Relaxed structures from a DFT study of the reaction Al (second layer) + Si (top layer) → Al (top layer) + Si (second layer) (direct exchange between the top two layers; the two bonded atoms swap places directly, with no adatom or vacancy to help) on clean Si(001)-2×1, strained by −3.0% in its plane

They can include metastable forms and reference structures, such as a clean host or a free molecule. Learned potentials proposed many of the starting structures, and made any amorphous part.

A slab (AlH32Si111, net moment 1 μB), relaxed in r2SCAN+rVV10 with the first 64 atoms held:
144
Lattice="14.9135 0 0 0 14.9135 0 0 0 22.5" pbc="T T F"
H 1.864 0.753 6
H 5.593 0.753 6
H 9.321 0.753 6
H 13.049 0.753 6
H 1.864 2.975 6
H 5.593 2.975 6
H 9.321 2.975 6
H 13.049 2.975 6
H 1.864 4.482 6
H 5.593 4.482 6
H 9.321 4.482 6
H 13.049 4.482 6
H 1.864 6.704 6
H 5.593 6.704 6
H 9.321 6.704 6
H 13.049 6.704 6
H 1.864 8.21 6
H 5.593 8.21 6
H 9.321 8.21 6
H 13.049 8.21 6
H 1.864 10.432 6
H 5.593 10.432 6
H 9.321 10.432 6
H 13.049 10.432 6
H 1.864 11.938 6
H 5.593 11.938 6
H 9.321 11.938 6
H 13.049 11.938 6
H 1.864 14.16 6
H 5.593 14.16 6
H 9.321 14.16 6
H 13.049 14.16 6
Si 1.864 1.864 6.993
Si 5.593 1.864 6.993
Si 9.321 1.864 6.993
Si 13.049 1.864 6.993
Si 1.864 5.593 6.993
Si 5.593 5.593 6.993
Si 9.321 5.593 6.993
Si 13.049 5.593 6.993
Si 1.864 9.321 6.993
Si 5.593 9.321 6.993
Si 9.321 9.321 6.993
Si 13.049 9.321 6.993
Si 1.864 13.049 6.993
Si 5.593 13.049 6.993
Si 9.321 13.049 6.993
Si 13.049 13.049 6.993
Si 0 1.864 8.38
Si 3.728 1.864 8.38
Si 7.457 1.864 8.38
Si 11.185 1.864 8.38
Si 0 5.593 8.38
Si 3.728 5.593 8.38
Si 7.457 5.593 8.38
Si 11.185 5.593 8.38
Si 0 9.321 8.38
Si 3.728 9.321 8.38
Si 7.457 9.321 8.38
Si 11.185 9.321 8.38
Si 0 13.049 8.38
Si 3.728 13.049 8.38
Si 7.457 13.049 8.38
Si 11.185 13.049 8.38
Si 3.761 0.003 9.767
Si 7.401 -0.001 9.77
Si 3.785 3.727 9.762
Si 7.447 3.739 9.783
Si 11.233 3.737 9.779
Si 14.892 3.725 9.76
Si 11.169 7.444 9.784
Si 3.735 7.462 9.759
Si 7.396 7.451 9.781
Si 14.839 7.456 9.763
Si 3.792 11.191 9.766
Si 7.439 11.187 9.765
Si 11.252 11.188 9.766
Si 14.906 11.187 9.759
Si 11.218 14.904 9.759
Si 14.868 14.91 9.763
Si 1.855 0.006 11.062
Si 1.881 3.724 11.057
Si 9.349 3.757 11.112
Si 9.273 7.362 11.126
Si 1.827 7.467 11.054
Si 1.893 11.186 11.064
Si 9.347 11.183 11.06
Si 9.314 14.878 11.05
Si 5.608 3.742 11.234
Si 13.08 3.716 11.237
Si 13.007 7.44 11.238
Si 5.546 7.471 11.233
Si 5.621 11.214 11.241
Si 13.093 11.188 11.23
Si 13.038 14.895 11.229
Si 5.575 0.029 11.255
Si 9.349 1.837 12.373
Si 1.886 1.866 12.432
Si 1.801 5.597 12.4
Si 1.87 9.323 12.431
Si 9.348 9.289 12.376
Si 1.874 13.053 12.419
Si 9.326 13.032 12.462
Si 13.083 1.837 12.649
Si 5.512 5.609 12.64
Si 9.263 5.558 12.628
Si 13.083 9.319 12.638
Si 5.622 1.899 12.686
Si 13.05 5.573 12.673
Si 5.568 9.347 12.654
Si 13.062 13.04 12.673
Si 5.604 13.078 12.682
Si 7.623 1.856 13.922
Si 11.124 1.893 13.912
Si 3.569 5.491 13.918
Si 7.558 9.419 13.881
Si 11.127 9.403 13.899
Si 0.102 1.737 13.974
Si 3.666 2.011 13.987
Si 11.17 5.371 14.047
Si 0.067 5.706 13.975
Si 0.091 9.199 13.978
Si 3.642 9.459 13.993
Si 11.128 12.879 14.003
Si 3.645 12.957 13.972
Si 0.102 13.165 13.971
Si 7.528 13.297 14.029
Al 7.279 5.729 14.266
Si 2.75 0.03 14.72
Si 0.987 3.728 14.713
Si 10.377 7.404 14.727
Si 2.718 7.474 14.707
Si 0.998 11.181 14.718
Si 8.514 11.35 14.687
Si 10.19 14.857 14.705
Si 8.498 3.8 14.827
Si 8.154 7.684 15.304
Si 8.003 0.134 15.518
Si 10.73 3.585 15.505
Si 3.189 3.768 15.5
Si 0.519 7.453 15.513
Si 10.694 11.113 15.509
Si 3.198 11.212 15.516
Si 0.547 14.91 15.514

A slab (AlH32Si111, net moment 1 μB), relaxed in r2SCAN+rVV10 with the first 64 atoms held:
144
Lattice="14.9135 0 0 0 14.9135 0 0 0 22.5" pbc="T T F"
H 1.864 0.753 6
H 5.593 0.753 6
H 9.321 0.753 6
H 13.049 0.753 6
H 1.864 2.975 6
H 5.593 2.975 6
H 9.321 2.975 6
H 13.049 2.975 6
H 1.864 4.482 6
H 5.593 4.482 6
H 9.321 4.482 6
H 13.049 4.482 6
H 1.864 6.704 6
H 5.593 6.704 6
H 9.321 6.704 6
H 13.049 6.704 6
H 1.864 8.21 6
H 5.593 8.21 6
H 9.321 8.21 6
H 13.049 8.21 6
H 1.864 10.432 6
H 5.593 10.432 6
H 9.321 10.432 6
H 13.049 10.432 6
H 1.864 11.938 6
H 5.593 11.938 6
H 9.321 11.938 6
H 13.049 11.938 6
H 1.864 14.16 6
H 5.593 14.16 6
H 9.321 14.16 6
H 13.049 14.16 6
Si 1.864 1.864 6.993
Si 5.593 1.864 6.993
Si 9.321 1.864 6.993
Si 13.049 1.864 6.993
Si 1.864 5.593 6.993
Si 5.593 5.593 6.993
Si 9.321 5.593 6.993
Si 13.049 5.593 6.993
Si 1.864 9.321 6.993
Si 5.593 9.321 6.993
Si 9.321 9.321 6.993
Si 13.049 9.321 6.993
Si 1.864 13.049 6.993
Si 5.593 13.049 6.993
Si 9.321 13.049 6.993
Si 13.049 13.049 6.993
Si 0 1.864 8.38
Si 3.728 1.864 8.38
Si 7.457 1.864 8.38
Si 11.185 1.864 8.38
Si 0 5.593 8.38
Si 3.728 5.593 8.38
Si 7.457 5.593 8.38
Si 11.185 5.593 8.38
Si 0 9.321 8.38
Si 3.728 9.321 8.38
Si 7.457 9.321 8.38
Si 11.185 9.321 8.38
Si 0 13.049 8.38
Si 3.728 13.049 8.38
Si 7.457 13.049 8.38
Si 11.185 13.049 8.38
Si 7.43 -0.001 9.76
Si 11.244 0 9.766
Si 14.894 -0.001 9.76
Si 3.745 3.726 9.76
Si 7.407 3.732 9.774
Si 11.203 3.73 9.766
Si 14.855 3.73 9.764
Si 7.455 7.45 9.783
Si 3.793 7.459 9.767
Si 11.235 7.454 9.781
Si 14.899 7.461 9.76
Si 3.749 11.185 9.767
Si 7.402 11.184 9.777
Si 11.199 11.189 9.769
Si 14.853 11.188 9.766
Si 3.779 14.91 9.762
Si 1.881 0.002 11.061
Si 1.842 3.726 11.06
Si 9.309 3.751 11.083
Si 9.351 7.438 11.122
Si 1.889 7.466 11.06
Si 1.841 11.181 11.062
Si 9.303 11.167 11.084
Si 9.335 14.893 11.055
Si 5.561 3.725 11.232
Si 13.023 3.741 11.235
Si 5.622 7.466 11.242
Si 13.085 7.481 11.233
Si 5.563 11.172 11.248
Si 13.021 11.2 11.236
Si 5.607 14.89 11.23
Si 13.081 14.912 11.235
Si 1.857 1.864 12.428
Si 9.329 1.86 12.393
Si 1.858 5.596 12.41
Si 1.86 9.323 12.438
Si 1.859 13.049 12.417
Si 9.314 13.046 12.442
Si 9.328 5.559 12.529
Si 9.298 9.319 12.47
Si 5.543 1.844 12.639
Si 13.071 1.867 12.646
Si 13.058 5.616 12.65
Si 5.56 5.589 12.651
Si 5.607 9.318 12.691
Si 13.042 9.348 12.665
Si 5.588 13.038 12.678
Si 13.042 13.059 12.677
Si 7.508 1.812 13.893
Si 11.114 1.77 13.917
Si 3.627 1.729 13.987
Si 0.083 1.996 13.981
Si 0.088 5.497 13.954
Si 7.468 5.553 13.982
Si 3.623 5.707 13.963
Si 3.646 9.189 13.981
Si 11.112 9.234 13.993
Si 7.535 9.394 14.013
Si 0.072 9.457 13.98
Si 0.086 12.944 13.969
Si 7.527 12.887 14.001
Si 3.63 13.152 13.968
Si 11.095 13.196 13.991
Si 11.192 5.865 14.051
Si 0.986 0.012 14.719
Si 2.73 3.722 14.71
Si 10.4 3.819 14.669
Si 0.981 7.478 14.717
Si 2.731 11.167 14.718
Si 10.169 11.211 14.723
Si 8.485 14.826 14.717
Al 8.595 7.456 14.949
Si 8.132 3.672 15.11
Si 10.681 0.052 15.515
Si 0.527 3.753 15.501
Si 3.185 7.446 15.514
Si 0.529 11.201 15.512
Si 7.973 11.162 15.522
Si 3.188 14.893 15.516
Si 10.944 7.553 15.648

A slab (AlH32Si111, net moment 1 μB), relaxed in r2SCAN+rVV10 with the first 64 atoms held:
144
Lattice="14.9135 0 0 0 14.9135 0 0 0 22.5" pbc="T T F"
H 1.864 0.753 6
H 5.593 0.753 6
H 9.321 0.753 6
H 13.049 0.753 6
H 1.864 2.975 6
H 5.593 2.975 6
H 9.321 2.975 6
H 13.049 2.975 6
H 1.864 4.482 6
H 5.593 4.482 6
H 9.321 4.482 6
H 13.049 4.482 6
H 1.864 6.704 6
H 5.593 6.704 6
H 9.321 6.704 6
H 13.049 6.704 6
H 1.864 8.21 6
H 5.593 8.21 6
H 9.321 8.21 6
H 13.049 8.21 6
H 1.864 10.432 6
H 5.593 10.432 6
H 9.321 10.432 6
H 13.049 10.432 6
H 1.864 11.938 6
H 5.593 11.938 6
H 9.321 11.938 6
H 13.049 11.938 6
H 1.864 14.16 6
H 5.593 14.16 6
H 9.321 14.16 6
H 13.049 14.16 6
Si 1.864 1.864 6.993
Si 5.593 1.864 6.993
Si 9.321 1.864 6.993
Si 13.049 1.864 6.993
Si 1.864 5.593 6.993
Si 5.593 5.593 6.993
Si 9.321 5.593 6.993
Si 13.049 5.593 6.993
Si 1.864 9.321 6.993
Si 5.593 9.321 6.993
Si 9.321 9.321 6.993
Si 13.049 9.321 6.993
Si 1.864 13.049 6.993
Si 5.593 13.049 6.993
Si 9.321 13.049 6.993
Si 13.049 13.049 6.993
Si 0 1.864 8.38
Si 3.728 1.864 8.38
Si 7.457 1.864 8.38
Si 11.185 1.864 8.38
Si 0 5.593 8.38
Si 3.728 5.593 8.38
Si 7.457 5.593 8.38
Si 11.185 5.593 8.38
Si 0 9.321 8.38
Si 3.728 9.321 8.38
Si 7.457 9.321 8.38
Si 11.185 9.321 8.38
Si 0 13.049 8.38
Si 3.728 13.049 8.38
Si 7.457 13.049 8.38
Si 11.185 13.049 8.38
Si 14.906 -0.001 9.759
Si 3.736 3.722 9.759
Si 7.397 3.734 9.781
Si 11.169 3.741 9.784
Si 14.838 3.73 9.763
Si 7.447 7.446 9.783
Si 11.234 7.448 9.779
Si 3.785 7.458 9.761
Si 14.892 7.461 9.76
Si 3.761 11.182 9.768
Si 7.401 11.187 9.77
Si 11.218 11.195 9.759
Si 14.868 11.189 9.763
Si 3.792 14.908 9.766
Si 7.439 14.911 9.765
Si 11.251 14.911 9.766
Si 1.893 0.002 11.064
Si 9.347 0.002 11.06
Si 1.827 3.718 11.053
Si 9.273 3.824 11.126
Si 9.348 7.429 11.111
Si 1.881 7.464 11.057
Si 1.855 11.179 11.063
Si 9.314 11.222 11.051
Si 13.092 -0.001 11.23
Si 5.546 3.712 11.233
Si 13.007 3.746 11.237
Si 5.608 7.442 11.233
Si 13.08 7.47 11.237
Si 13.038 11.205 11.229
Si 5.622 14.882 11.242
Si 5.575 11.155 11.254
Si 1.87 1.864 12.433
Si 9.346 1.896 12.376
Si 1.802 5.589 12.397
Si 1.886 9.32 12.437
Si 9.348 9.349 12.37
Si 1.875 13.047 12.416
Si 9.327 13.068 12.465
Si 13.082 1.868 12.638
Si 5.514 5.574 12.639
Si 9.266 5.631 12.629
Si 13.084 9.349 12.648
Si 5.568 1.836 12.654
Si 13.052 5.613 12.674
Si 5.621 9.284 12.685
Si 5.606 13.018 12.683
Si 13.062 13.06 12.673
Si 7.558 1.756 13.883
Si 11.125 1.789 13.897
Si 3.569 5.69 13.915
Si 7.622 9.323 13.918
Si 11.123 9.301 13.907
Si 3.644 1.722 13.996
Si 0.089 1.988 13.981
Si 0.07 5.481 13.972
Si 11.173 5.816 14.049
Si 3.668 9.171 13.992
Si 0.101 9.451 13.979
Si 7.529 12.794 14.032
Si 0.104 12.934 13.968
Si 3.644 13.137 13.969
Si 11.13 13.226 14.006
Al 7.28 5.444 14.264
Si 0.998 0.005 14.716
Si 2.715 3.707 14.704
Si 10.371 3.787 14.729
Si 0.989 7.459 14.711
Si 2.752 11.151 14.722
Si 10.193 11.249 14.709
Si 8.517 14.741 14.686
Si 8.495 7.376 14.821
Si 8.153 3.491 15.307
Si 10.695 0.079 15.51
Si 0.518 3.736 15.513
Si 3.19 7.41 15.5
Si 10.724 7.606 15.495
Si 8.005 11.042 15.518
Si 0.548 11.193 15.515
Si 3.198 14.881 15.515

A slab (AlH32Si111, net moment 1 μB), relaxed in r2SCAN+rVV10 with the first 64 atoms held:
144
Lattice="14.9135 0 0 0 14.9135 0 0 0 22.5" pbc="T T F"
H 1.864 0.753 6
H 5.593 0.753 6
H 9.321 0.753 6
H 13.049 0.753 6
H 1.864 2.975 6
H 5.593 2.975 6
H 9.321 2.975 6
H 13.049 2.975 6
H 1.864 4.482 6
H 5.593 4.482 6
H 9.321 4.482 6
H 13.049 4.482 6
H 1.864 6.704 6
H 5.593 6.704 6
H 9.321 6.704 6
H 13.049 6.704 6
H 1.864 8.21 6
H 5.593 8.21 6
H 9.321 8.21 6
H 13.049 8.21 6
H 1.864 10.432 6
H 5.593 10.432 6
H 9.321 10.432 6
H 13.049 10.432 6
H 1.864 11.938 6
H 5.593 11.938 6
H 9.321 11.938 6
H 13.049 11.938 6
H 1.864 14.16 6
H 5.593 14.16 6
H 9.321 14.16 6
H 13.049 14.16 6
Si 1.864 1.864 6.993
Si 5.593 1.864 6.993
Si 9.321 1.864 6.993
Si 13.049 1.864 6.993
Si 1.864 5.593 6.993
Si 5.593 5.593 6.993
Si 9.321 5.593 6.993
Si 13.049 5.593 6.993
Si 1.864 9.321 6.993
Si 5.593 9.321 6.993
Si 9.321 9.321 6.993
Si 13.049 9.321 6.993
Si 1.864 13.049 6.993
Si 5.593 13.049 6.993
Si 9.321 13.049 6.993
Si 13.049 13.049 6.993
Si 0 1.864 8.38
Si 3.728 1.864 8.38
Si 7.457 1.864 8.38
Si 11.185 1.864 8.38
Si 0 5.593 8.38
Si 3.728 5.593 8.38
Si 7.457 5.593 8.38
Si 11.185 5.593 8.38
Si 0 9.321 8.38
Si 3.728 9.321 8.38
Si 7.457 9.321 8.38
Si 11.185 9.321 8.38
Si 0 13.049 8.38
Si 3.728 13.049 8.38
Si 7.457 13.049 8.38
Si 11.185 13.049 8.38
Si 7.449 0.002 9.772
Si 11.235 0.002 9.776
Si 3.753 3.728 9.766
Si 7.413 3.729 9.775
Si 11.206 3.728 9.771
Si 14.854 3.728 9.766
Si 3.781 7.462 9.759
Si 7.449 7.456 9.77
Si 11.234 7.455 9.776
Si 14.895 7.46 9.759
Si 3.746 11.185 9.768
Si 7.389 11.185 9.768
Si 11.2 11.185 9.767
Si 14.851 11.185 9.768
Si 3.782 14.908 9.759
Si 14.895 14.911 9.759
Si 9.343 0.022 11.101
Si 1.845 3.728 11.059
Si 9.309 3.728 11.09
Si 9.342 7.434 11.1
Si 1.884 7.462 11.059
Si 1.839 11.185 11.064
Si 9.289 11.186 11.063
Si 1.884 14.912 11.059
Si 5.576 3.727 11.241
Si 13.029 3.729 11.244
Si 5.612 7.477 11.22
Si 13.082 7.466 11.231
Si 13.02 11.186 11.242
Si 5.612 14.891 11.221
Si 13.082 14.906 11.231
Si 5.561 11.184 11.251
Si 1.862 1.863 12.421
Si 1.861 5.596 12.417
Si 1.864 9.321 12.429
Si 9.316 9.323 12.435
Si 9.317 13.046 12.439
Si 1.864 13.051 12.424
Si 9.347 1.889 12.488
Si 9.347 5.567 12.487
Si 5.559 1.836 12.634
Si 5.558 5.618 12.633
Si 13.06 1.848 12.655
Si 13.059 5.611 12.655
Si 5.596 9.32 12.682
Si 13.052 9.324 12.669
Si 5.597 13.048 12.683
Si 13.052 13.048 12.67
Si 3.636 1.732 13.97
Si 7.474 1.806 13.959
Si 11.147 1.795 13.995
Si 0.087 1.98 13.966
Si 0.087 5.48 13.962
Si 7.473 5.645 13.959
Si 3.633 5.718 13.965
Si 11.146 5.667 13.994
Si 3.641 9.2 13.98
Si 11.104 9.219 13.975
Si 0.086 9.44 13.979
Si 7.54 9.472 14.001
Si 0.088 12.933 13.975
Si 7.54 12.894 14.004
Si 3.639 13.165 13.975
Si 11.106 13.158 13.979
Si 0.992 0.002 14.717
Si 2.745 3.725 14.702
Si 0.991 7.457 14.717
Si 8.518 7.533 14.701
Si 2.736 11.182 14.721
Si 10.191 11.189 14.733
Si 8.52 14.833 14.703
Al 8.471 3.726 14.968
Si 10.863 3.731 15.249
Si 10.708 0.007 15.496
Si 0.541 3.73 15.494
Si 3.194 7.454 15.516
Si 10.707 7.456 15.494
Si 0.534 11.188 15.513
Si 3.194 14.908 15.516
Si 7.99 11.182 15.55
